Relaxed structures: P42/nmc HfO2(101) on P-3m1 Hf2N2S(0001)

1 cell of HfO2(101) on 2 of Hf2N2S(0001), with [010] along [11-20]; the film is strained by +0.2% and −1.3% in the plane and +1.3% along its normal. The learned potential PET-MAD placed the film on the substrate, for up to three pairs of terminations. DFT then relaxed up to 6 Å on each side of the interface, with the rest of the substrate held and the rest of the film rigid, and the same atoms of each slab alone.

The strained slab of P42/nmc HfO2(101) alone (14 Hf and 28 O atoms), relaxed in r2SCAN+rVV10:
42
Lattice="3.5708 0 0 0 6.1848 0 0 0 33.6" pbc="T T F"
O 1.718 5.28 7.073
O 0.001 1.918 7.278
Hf 1.778 0.961 7.93
Hf 0.055 4.104 7.996
O 1.807 3.255 8.611
O 3.537 5.984 8.824
O 1.762 1.141 9.997
O 0.016 3.873 10.248
Hf 1.804 3.009 10.872
Hf 0.005 6.097 10.874
O 1.789 5.253 11.481
O 3.56 1.775 11.752
O 1.786 3.165 12.95
O 3.569 5.831 13.252
Hf 0 1.892 13.816
Hf 1.782 5.011 13.864
O 1.785 1.079 14.439
O 0 3.739 14.732
O 1.786 5.167 15.919
O 3.569 1.648 16.222
Hf 1.782 0.828 16.834
Hf 0 3.894 16.785
O 1.785 3.081 17.409
O 0 5.741 17.702
O 1.786 0.983 18.889
O 3.569 3.65 19.191
Hf 1.782 2.83 19.803
Hf 0 5.896 19.755
O 1.785 5.083 20.378
O 0 1.558 20.672
O 1.786 2.951 21.864
O 0 5.653 22.141
Hf 1.783 4.808 22.743
Hf 0.003 1.715 22.75
O 1.788 0.857 23.375
O 3.57 3.58 23.626
O 1.782 4.928 24.792
O 0.006 1.462 25.017
Hf 1.798 0.609 25.627
Hf 3.569 3.76 25.696
O 1.788 2.813 26.351
O 3.56 5.63 26.553
